Relaxed structures: amorphous Sc0.7Sn0.3O1.65 on 4H-SiC

The learned potential PET-MAD made the insulator by melting and quenching. DFT then relaxed each cell, the stacks only partly.

A periodic stack with two interfaces, and hydrogen caps where the channel is cut (C120H24O73Sc26Si120Sn11), relaxed in r2SCAN:
374
Lattice="9.2284 5.328 0 -9.2284 5.328 0 0 0 43.6182" pbc="T T T"
Si 1.566 2.656 0.018
Si -9.184 5.324 0.006
Si -6.114 5.311 0.015
Si 3.11 5.331 0.015
Si -4.571 8.013 0.021
Si 1.558 7.983 0.016
C -3.055 1.787 0.615
C 0.03 1.77 0.63
C -7.658 4.426 0.619
C -4.594 4.426 0.618
C 1.556 4.444 0.593
C -1.512 4.455 0.606
C 4.638 4.454 0.636
C -6.12 7.099 0.609
C -3.053 7.101 0.603
C 0.021 7.106 0.606
C 3.097 7.104 0.603
C -1.502 9.763 0.597
Si -3.074 1.78 2.504
Si 0.004 1.774 2.515
Si -4.608 4.435 2.506
Si -1.534 4.444 2.497
Si 1.538 4.44 2.506
Si 4.618 4.443 2.519
Si -6.146 7.101 2.513
Si -3.071 7.102 2.499
Si 0.001 7.103 2.507
Si 3.081 7.104 2.511
Si -1.532 9.766 2.5
Si 1.543 9.763 2.518
C -1.538 0.888 3.142
C 1.538 0.888 3.142
C -6.152 3.552 3.142
C -3.076 3.552 3.142
C 0 3.552 3.142
C 3.076 3.552 3.142
C 6.152 3.552 3.142
C -4.614 6.216 3.142
C -1.538 6.216 3.142
C 1.538 6.216 3.142
C 4.614 6.216 3.142
C 0 8.88 3.142
Si -1.538 0.888 5.036
Si 1.538 0.888 5.036
Si -6.152 3.552 5.036
Si -3.076 3.552 5.036
Si 0 3.552 5.036
Si 3.076 3.552 5.036
Si 6.152 3.552 5.036
Si -4.614 6.216 5.036
Si -1.538 6.216 5.036
Si 1.538 6.216 5.036
Si 4.614 6.216 5.036
Si 0 8.88 5.036
C -3.076 1.776 5.666
C 0 1.776 5.666
C 3.076 1.776 5.666
C -7.69 4.44 5.666
C -4.614 4.44 5.666
C -1.538 4.44 5.666
C 1.538 4.44 5.666
C 4.614 4.44 5.666
C 7.69 4.44 5.666
C -3.076 7.104 5.666
C 0 7.104 5.666
C 3.076 7.104 5.666
Si -3.076 1.776 7.554
Si 0 1.776 7.554
Si 3.076 1.776 7.554
Si -7.69 4.44 7.554
Si -4.614 4.44 7.554
Si -1.538 4.44 7.554
Si 1.538 4.44 7.554
Si 4.614 4.44 7.554
Si 7.69 4.44 7.554
Si -3.076 7.104 7.554
Si 0 7.104 7.554
Si 3.076 7.104 7.554
C 0 0 8.178
C -4.614 2.664 8.178
C -1.538 2.664 8.178
C 1.538 2.664 8.178
C 4.614 2.664 8.178
C -6.152 5.328 8.178
C -3.076 5.328 8.178
C 0 5.328 8.178
C 3.076 5.328 8.178
C 6.152 5.328 8.178
C -1.538 7.992 8.178
C 1.538 7.992 8.178
Si 0 0 10.071
Si -4.614 2.664 10.071
Si -1.538 2.664 10.071
Si 1.538 2.664 10.071
Si 4.614 2.664 10.071
Si -6.152 5.328 10.071
Si -3.076 5.328 10.071
Si 0 5.328 10.071
Si 3.076 5.328 10.071
Si 6.152 5.328 10.071
Si -1.538 7.992 10.071
Si 1.538 7.992 10.071
C -3.076 1.776 10.702
C 0 1.776 10.702
C 3.076 1.776 10.702
C -7.69 4.44 10.702
C -4.614 4.44 10.702
C -1.538 4.44 10.702
C 1.538 4.44 10.702
C 4.614 4.44 10.702
C 7.69 4.44 10.702
C -3.076 7.104 10.702
C 0 7.104 10.702
C 3.076 7.104 10.702
H -3.076 1.776 11.772
H 0 1.776 11.772
H 3.076 1.776 11.772
H -7.69 4.44 11.772
H -4.614 4.44 11.772
H -1.538 4.44 11.772
H 1.538 4.44 11.772
H 4.614 4.44 11.772
H 7.69 4.44 11.772
H -3.076 7.104 11.772
H 0 7.104 11.772
H 3.076 7.104 11.772
H -3.076 1.776 15.632
H 0 1.776 15.632
H 3.076 1.776 15.632
H -7.69 4.44 15.632
H -4.614 4.44 15.632
H -1.538 4.44 15.632
H 1.538 4.44 15.632
H 4.614 4.44 15.632
H 7.69 4.44 15.632
H -3.076 7.104 15.632
H 0 7.104 15.632
H 3.076 7.104 15.632
C -3.076 1.776 16.702
C 0 1.776 16.702
C 3.076 1.776 16.702
C -7.69 4.44 16.702
C -4.614 4.44 16.702
C -1.538 4.44 16.702
C 1.538 4.44 16.702
C 4.614 4.44 16.702
C 7.69 4.44 16.702
C -3.076 7.104 16.702
C 0 7.104 16.702
C 3.076 7.104 16.702
Si 0 0 17.333
Si -4.614 2.664 17.333
Si -1.538 2.664 17.333
Si 1.538 2.664 17.333
Si 4.614 2.664 17.333
Si -6.152 5.328 17.333
Si -3.076 5.328 17.333
Si 0 5.328 17.333
Si 3.076 5.328 17.333
Si 6.152 5.328 17.333
Si -1.538 7.992 17.333
Si 1.538 7.992 17.333
C 0 0 19.227
C -4.614 2.664 19.227
C -1.538 2.664 19.227
C 1.538 2.664 19.227
C 4.614 2.664 19.227
C -6.152 5.328 19.227
C -3.076 5.328 19.227
C 0 5.328 19.227
C 3.076 5.328 19.227
C 6.152 5.328 19.227
C -1.538 7.992 19.227
C 1.538 7.992 19.227
Si -3.076 1.776 19.85
Si 0 1.776 19.85
Si 3.076 1.776 19.85
Si -7.69 4.44 19.85
Si -4.614 4.44 19.85
Si -1.538 4.44 19.85
Si 1.538 4.44 19.85
Si 4.614 4.44 19.85
Si 7.69 4.44 19.85
Si -3.076 7.104 19.85
Si 0 7.104 19.85
Si 3.076 7.104 19.85
C -3.076 1.776 21.738
C 0 1.776 21.738
C 3.076 1.776 21.738
C -7.69 4.44 21.738
C -4.614 4.44 21.738
C -1.538 4.44 21.738
C 1.538 4.44 21.738
C 4.614 4.44 21.738
C 7.69 4.44 21.738
C -3.076 7.104 21.738
C 0 7.104 21.738
C 3.076 7.104 21.738
Si -1.538 0.888 22.369
Si 1.538 0.888 22.369
Si -6.152 3.552 22.369
Si -3.076 3.552 22.369
Si 0 3.552 22.369
Si 3.076 3.552 22.369
Si 6.152 3.552 22.369
Si -4.614 6.216 22.369
Si -1.538 6.216 22.369
Si 1.538 6.216 22.369
Si 4.614 6.216 22.369
Si 0 8.88 22.369
C -1.538 0.888 24.262
C 1.538 0.888 24.262
C -6.152 3.552 24.262
C -3.076 3.552 24.262
C 0 3.552 24.262
C 3.076 3.552 24.262
C 6.152 3.552 24.262
C -4.614 6.216 24.262
C -1.538 6.216 24.262
C 1.538 6.216 24.262
C 4.614 6.216 24.262
C 0 8.88 24.262
Si -0.007 1.776 24.89
Si 3.071 1.772 24.892
Si -4.617 4.441 24.895
Si -1.543 4.439 24.904
Si 1.532 4.441 24.907
Si 4.606 4.44 24.903
Si 7.686 4.437 24.893
Si -3.077 7.103 24.907
Si -0.005 7.11 24.909
Si 3.076 7.094 24.898
Si 6.155 7.099 24.887
Si 1.535 9.767 24.894
C -0.032 1.774 26.772
C 3.044 1.764 26.784
C -4.636 4.439 26.779
C -1.567 4.444 26.805
C 1.502 4.439 26.807
C 4.579 4.431 26.812
C 7.659 4.435 26.78
C -3.096 7.102 26.823
C -0.018 7.124 26.826
C 3.072 7.078 26.785
C 6.149 7.092 26.77
C 1.512 9.764 26.781
Si 4.567 2.645 27.387
Si -1.562 2.661 27.414
Si 1.492 2.653 27.392
Si -6.182 5.306 27.414
Si -3.117 5.316 27.439
Si -0.034 5.342 27.437
Si 6.124 5.325 27.389
Si 9.192 5.329 27.4
Si 1.562 7.994 27.394
Si 4.617 7.984 27.384
Si 3.028 5.306 27.482
Si -1.568 8.013 27.455
O 1.412 2.588 29.03
O -6.218 5.277 29.049
O 9.141 5.36 29.021
O 4.679 7.942 28.989
O 1.677 7.961 29.045
O 4.506 2.614 29.067
O -1.616 2.708 29.07
O -3.159 5.294 29.102
O 2.949 5.262 29.139
O 6.122 5.29 29.058
O -0.149 5.443 29.076
O -1.605 8.082 29.142
Sn 5.917 3.576 30.223
Sc -1.615 4.49 30.207
Sc 3.402 7.282 30.284
Sc 0.187 7.391 30.269
Sn 2.532 3.38 30.44
Sc -7.93 5.468 30.393
Sc -2.17 1.287 30.548
Sc -4.785 5.776 30.525
O -6.459 6.792 31.149
O 4.128 4.18 31.282
O -3.414 7.281 31.359
O -5.803 3.768 31.491
O -0.778 6.052 31.46
O 1.84 6.777 31.54
O 0.454 9.099 31.502
O -0.203 0.955 31.609
O 6.741 4.796 31.571
O 5.137 6.956 31.602
O -1.792 3.014 31.699
O 1.019 3.792 31.774
O -3.408 4.878 31.866
Sn -2.242 6.384 32.755
Sn -0.296 2.514 32.869
Sn -4.205 3.322 32.901
Sc 4.535 5.327 32.875
Sc 0.912 5.572 32.871
Sc 1.911 8.718 32.925
Sc -0.957 9.984 32.903
O -1.591 8.102 33.761
O -0.868 5.148 33.905
O 4.173 7.055 33.984
O -1.286 1.05 34.124
O -5.678 4.354 34.09
O 2.596 4.898 34.056
O 1.245 7.238 34.101
O 0.662 9.793 34.184
O 5.75 4.763 34.346
O 3.995 2.355 34.422
O 0.856 2.467 34.437
O -3.343 6.135 34.385
O -2.989 3.233 34.592
Sc -3.345 8.218 35.073
Sc 2.452 3.238 35.219
Sn -5.207 5.828 35.309
Sc 5.983 6.567 35.309
Sc 2.687 6.458 35.373
Sc -2.157 4.834 35.498
Sc -0.139 8.019 35.486
Sc 0.297 0.663 35.563
O -6.844 6.483 36.293
O -1.895 7.301 36.396
O 4.26 5.984 36.481
O 1.029 6.716 36.623
O -0.292 9.659 36.647
O -3.862 5.409 36.775
O 4.837 2.915 36.935
O -1.04 4.239 37.047
O 6.937 6.332 37.03
O 2.171 4.102 37.148
O 0.181 1.809 37.27
Sc 4.135 4.599 37.852
Sc 0.401 5.371 37.884
Sn -3.109 6.959 38.048
Sc 1.862 2.217 38.115
Sn -1.502 2.529 38.127
Sc 7.958 4.668 38.331
O -1.263 6.357 39.009
O -2.937 8.936 38.998
O -2.869 3.402 39.191
O 0.4 3.398 39.428
O -1.222 0.959 39.47
O -4.313 6.211 39.525
O 3.214 3.349 39.632
O 4.412 5.785 39.569
O 0.095 8.883 39.687
O -6.021 3.507 39.824
O -7.455 6.226 39.764
O 1.47 6.19 39.754
Sc -3.959 4.28 40.44
Sn 3.279 7.008 40.635
Sn -0.304 7.078 40.612
Sc 1.635 4.316 40.716
Sc 5.292 4.285 40.675
Sn -7.622 4.432 40.679
Sc -5.71 6.986 40.717
Sc -0.143 1.796 40.852
O 0.129 5.432 41.91
O 3.11 5.366 41.948
O -1.496 7.936 41.939
O 1.571 7.985 41.917
O 4.575 7.98 41.924
O -1.417 2.661 42.007
O 1.607 2.671 41.966
O 4.634 2.78 41.992
O -3.127 5.242 41.962
O -6.134 5.304 41.959
O 6.188 5.308 42.003
O -8.995 5.369 41.971
Si -4.582 2.659 43.585
Si -1.512 2.676 43.609
Si -3.06 5.315 43.563
Si 0.01 5.34 43.578
Si 6.191 5.342 43.612
Si -1.52 7.982 43.578

A periodic stack with two interfaces, and hydrogen caps where the channel is cut (C120H24O73Sc26Si120Sn11), relaxed in r2SCAN:
374
Lattice="9.2284 5.328 0 -9.2284 5.328 0 0 0 46.07" pbc="T T T"
Si -4.582 2.729 0.045
Si -3.045 5.372 0.001
Si 6.162 5.374 0.052
C 0.024 1.789 0.627
C 3.092 1.79 0.57
C -7.67 4.454 0.606
C -1.507 4.459 0.603
C 1.548 4.479 0.604
C 4.612 4.465 0.628
C 7.72 4.477 0.602
C -3.073 7.136 0.638
C 0 7.127 0.593
C 3.085 7.139 0.61
C -3.053 1.805 0.652
C -4.58 4.483 0.657
Si -3.069 1.786 2.517
Si 0.004 1.781 2.493
Si 3.078 1.781 2.475
Si -7.687 4.446 2.486
Si -1.529 4.446 2.49
Si 4.609 4.446 2.505
Si -4.61 4.454 2.516
Si 1.538 4.451 2.491
Si 7.701 4.451 2.497
Si -3.078 7.113 2.506
Si 0 7.111 2.487
Si 3.074 7.115 2.495
C -1.538 0.888 3.142
C 1.538 0.888 3.142
C -6.152 3.552 3.142
C -3.076 3.552 3.142
C 0 3.552 3.142
C 3.076 3.552 3.142
C 6.152 3.552 3.142
C -4.614 6.216 3.142
C -1.538 6.216 3.142
C 1.538 6.216 3.142
C 4.614 6.216 3.142
C 0 8.88 3.142
Si -1.538 0.888 5.036
Si 1.538 0.888 5.036
Si -6.152 3.552 5.036
Si -3.076 3.552 5.036
Si 0 3.552 5.036
Si 3.076 3.552 5.036
Si 6.152 3.552 5.036
Si -4.614 6.216 5.036
Si -1.538 6.216 5.036
Si 1.538 6.216 5.036
Si 4.614 6.216 5.036
Si 0 8.88 5.036
C -3.076 1.776 5.666
C 0 1.776 5.666
C 3.076 1.776 5.666
C -7.69 4.44 5.666
C -4.614 4.44 5.666
C -1.538 4.44 5.666
C 1.538 4.44 5.666
C 4.614 4.44 5.666
C 7.69 4.44 5.666
C -3.076 7.104 5.666
C 0 7.104 5.666
C 3.076 7.104 5.666
Si -3.076 1.776 7.554
Si 0 1.776 7.554
Si 3.076 1.776 7.554
Si -7.69 4.44 7.554
Si -4.614 4.44 7.554
Si -1.538 4.44 7.554
Si 1.538 4.44 7.554
Si 4.614 4.44 7.554
Si 7.69 4.44 7.554
Si -3.076 7.104 7.554
Si 0 7.104 7.554
Si 3.076 7.104 7.554
C 0 0 8.178
C -4.614 2.664 8.178
C -1.538 2.664 8.178
C 1.538 2.664 8.178
C 4.614 2.664 8.178
C -6.152 5.328 8.178
C -3.076 5.328 8.178
C 0 5.328 8.178
C 3.076 5.328 8.178
C 6.152 5.328 8.178
C -1.538 7.992 8.178
C 1.538 7.992 8.178
Si 0 0 10.071
Si -4.614 2.664 10.071
Si -1.538 2.664 10.071
Si 1.538 2.664 10.071
Si 4.614 2.664 10.071
Si -6.152 5.328 10.071
Si -3.076 5.328 10.071
Si 0 5.328 10.071
Si 3.076 5.328 10.071
Si 6.152 5.328 10.071
Si -1.538 7.992 10.071
Si 1.538 7.992 10.071
C -3.076 1.776 10.702
C 0 1.776 10.702
C 3.076 1.776 10.702
C -7.69 4.44 10.702
C -4.614 4.44 10.702
C -1.538 4.44 10.702
C 1.538 4.44 10.702
C 4.614 4.44 10.702
C 7.69 4.44 10.702
C -3.076 7.104 10.702
C 0 7.104 10.702
C 3.076 7.104 10.702
H -3.076 1.776 11.772
H 0 1.776 11.772
H 3.076 1.776 11.772
H -7.69 4.44 11.772
H -4.614 4.44 11.772
H -1.538 4.44 11.772
H 1.538 4.44 11.772
H 4.614 4.44 11.772
H 7.69 4.44 11.772
H -3.076 7.104 11.772
H 0 7.104 11.772
H 3.076 7.104 11.772
H -3.076 1.776 15.632
H 0 1.776 15.632
H 3.076 1.776 15.632
H -7.69 4.44 15.632
H -4.614 4.44 15.632
H -1.538 4.44 15.632
H 1.538 4.44 15.632
H 4.614 4.44 15.632
H 7.69 4.44 15.632
H -3.076 7.104 15.632
H 0 7.104 15.632
H 3.076 7.104 15.632
C -3.076 1.776 16.702
C 0 1.776 16.702
C 3.076 1.776 16.702
C -7.69 4.44 16.702
C -4.614 4.44 16.702
C -1.538 4.44 16.702
C 1.538 4.44 16.702
C 4.614 4.44 16.702
C 7.69 4.44 16.702
C -3.076 7.104 16.702
C 0 7.104 16.702
C 3.076 7.104 16.702
Si 0 0 17.333
Si -4.614 2.664 17.333
Si -1.538 2.664 17.333
Si 1.538 2.664 17.333
Si 4.614 2.664 17.333
Si -6.152 5.328 17.333
Si -3.076 5.328 17.333
Si 0 5.328 17.333
Si 3.076 5.328 17.333
Si 6.152 5.328 17.333
Si -1.538 7.992 17.333
Si 1.538 7.992 17.333
C 0 0 19.227
C -4.614 2.664 19.227
C -1.538 2.664 19.227
C 1.538 2.664 19.227
C 4.614 2.664 19.227
C -6.152 5.328 19.227
C -3.076 5.328 19.227
C 0 5.328 19.227
C 3.076 5.328 19.227
C 6.152 5.328 19.227
C -1.538 7.992 19.227
C 1.538 7.992 19.227
Si -3.076 1.776 19.85
Si 0 1.776 19.85
Si 3.076 1.776 19.85
Si -7.69 4.44 19.85
Si -4.614 4.44 19.85
Si -1.538 4.44 19.85
Si 1.538 4.44 19.85
Si 4.614 4.44 19.85
Si 7.69 4.44 19.85
Si -3.076 7.104 19.85
Si 0 7.104 19.85
Si 3.076 7.104 19.85
C -3.076 1.776 21.738
C 0 1.776 21.738
C 3.076 1.776 21.738
C -7.69 4.44 21.738
C -4.614 4.44 21.738
C -1.538 4.44 21.738
C 1.538 4.44 21.738
C 4.614 4.44 21.738
C 7.69 4.44 21.738
C -3.076 7.104 21.738
C 0 7.104 21.738
C 3.076 7.104 21.738
Si -1.538 0.888 22.369
Si 1.538 0.888 22.369
Si -6.152 3.552 22.369
Si -3.076 3.552 22.369
Si 0 3.552 22.369
Si 3.076 3.552 22.369
Si 6.152 3.552 22.369
Si -4.614 6.216 22.369
Si -1.538 6.216 22.369
Si 1.538 6.216 22.369
Si 4.614 6.216 22.369
Si 0 8.88 22.369
C -1.538 0.888 24.262
C 1.538 0.888 24.262
C -6.152 3.552 24.262
C -3.076 3.552 24.262
C 0 3.552 24.262
C 3.076 3.552 24.262
C 6.152 3.552 24.262
C -4.614 6.216 24.262
C -1.538 6.216 24.262
C 1.538 6.216 24.262
C 4.614 6.216 24.262
C 0 8.88 24.262
Si -0.003 1.77 24.909
Si -4.617 4.436 24.908
Si -1.538 4.435 24.902
Si 1.536 4.439 24.898
Si 4.613 4.442 24.904
Si 7.688 4.441 24.914
Si -6.155 7.101 24.911
Si -3.079 7.104 24.898
Si -0.005 7.101 24.912
Si 3.075 7.101 24.915
Si 6.149 7.101 24.908
Si 1.536 9.766 24.902
C -0.015 1.732 26.801
C -4.625 4.399 26.782
C -1.544 4.397 26.783
C 1.524 4.407 26.773
C 4.6 4.417 26.787
C -6.17 7.071 26.799
C -3.095 7.074 26.767
C -0.028 7.064 26.798
C 3.061 7.061 26.802
C 6.141 7.063 26.785
C -1.553 9.742 26.804
C 1.524 9.727 26.767
Si -1.564 2.623 27.428
Si 1.519 2.636 27.425
Si -6.162 5.288 27.445
Si -3.09 5.298 27.392
Si -0.009 5.294 27.427
Si 3.052 5.288 27.426
Si -4.632 7.97 27.418
Si 1.516 7.957 27.439
Si 0.003 10.607 27.436
Si 6.127 5.302 27.452
Si -1.567 7.966 27.451
Si 4.599 7.961 27.474
O 4.629 2.672 29.039
O -6.212 5.199 29.042
O -3.011 5.31 29.007
O 1.479 7.949 29.042
O -1.592 2.573 29.078
O 1.409 2.664 29.059
O 3.022 5.109 29.071
O 0.016 5.175 29.067
O 6.082 5.273 29.11
O 4.659 7.861 29.064
O -1.671 8.01 29.064
O 0.019 10.556 29.091
Sc -1.71 4.308 30.333
Sn 1.512 4.395 30.293
Sc -3.342 6.93 30.295
Sc 1.958 9.399 30.253
Sc 0.027 1.609 30.411
Sc 4.537 4.315 30.445
Sc -1.55 9.62 30.405
Sc 5.887 7.083 30.468
O -0.028 3.488 31.206
O -1.698 6.112 31.162
O 7.641 6.14 31.188
O -3.122 8.73 31.233
O -3.161 3.497 31.444
O 2.946 3.459 31.401
O -7.738 5.827 31.464
O 1.581 6.003 31.587
O 4.544 6.02 31.555
O -4.656 6.102 31.603
O 0.143 8.856 31.554
Sn -0.126 6.915 31.899
O 2.812 8.616 32.025
Sc -6.25 6.941 32.327
Sc -4.696 4.257 32.585
Sc 3.229 6.646 32.881
Sn -7.975 4.673 33.292
O -6.074 5.387 33.645
O -0.672 6.576 33.696
O 4.634 7.894 33.902
O 0.836 1.255 33.996
O -0.792 9.775 34.033
O 2.697 5.514 34.51
Sn -0.943 0.98 34.772
O 1.396 8.623 34.839
Sc -0.565 7.906 35.028
Sn -3.5 2.258 35.488
Sn 1.656 4.978 36.042
O 0.972 3.118 36.315
O -3.187 4.027 36.332
O 0.21 6.277 36.326
O -0.087 0.306 36.638
O -1.763 8.098 36.611
O 5.517 6.048 36.667
Sc 1.907 9.038 36.709
O -6.299 5.535 36.833
O 3.675 8.183 36.983
Sn 1.433 1.477 37.249
Sn -4.545 4.634 37.681
Sc -1.345 6.414 37.727
O 2.677 4.904 37.779
Sc 4.045 6.431 37.946
Sc -1.264 9.526 37.95
O 0.632 8.825 38.223
O -3.147 5.82 38.418
O 1.437 1.452 39.208
O -0.045 5.718 39.158
O -1.537 7.855 39.285
O -5.553 4.465 39.358
O 7.637 5.459 39.433
O 5.023 7.101 39.458
Sc 1.673 4.949 39.707
O 2.293 6.91 39.671
Sn 0.37 7.633 40.067
Sc -3.076 6.787 40.376
O -4.891 7.329 40.411
Sc 0.096 0.473 40.501
Sc -6.218 6.029 40.616
Sc 3.704 8.133 40.685
Sc 6.411 6.459 40.772
O 0.816 9.287 41.087
O -1.072 1.58 41.626
O 1.694 4.466 41.592
O -2.818 5.345 41.799
O -3.829 2.572 41.941
O -5.745 4.49 41.93
O 0.047 6.7 41.903
O 1.468 0.92 42.022
O 5.478 5.128 41.989
O -2.4 7.904 41.962
O 2.966 7.061 42.282
Sc -4.077 4.329 43.048
Sn 1.556 5.864 42.995
Sc -7.469 4.433 43.098
Sc -1.615 6.348 43.064
Sc 0.095 1.908 43.278
Sn 6.039 3.723 43.296
Sc 4.641 6.545 43.261
O 0.019 5.465 44.341
O -1.449 2.62 44.409
O 1.472 2.796 44.412
O 4.679 2.776 44.383
O -6.033 5.152 44.405
O -9.031 5.419 44.358
O -2.966 5.41 44.449
O 3.083 5.456 44.395
O 1.481 8.033 44.356
O -1.67 8.071 44.423
O -4.475 2.797 44.504
O 6.083 5.386 44.483
Si 0.053 0.044 45.998
Si -1.509 2.689 46.005
Si 1.548 2.716 46.001
Si 4.623 2.705 46.009
Si -6.116 5.334 46.006
Si 0.017 5.364 46.007
Si 3.081 5.371 46.045
Si 1.539 8.032 45.98
Si -1.544 8.037 46.06
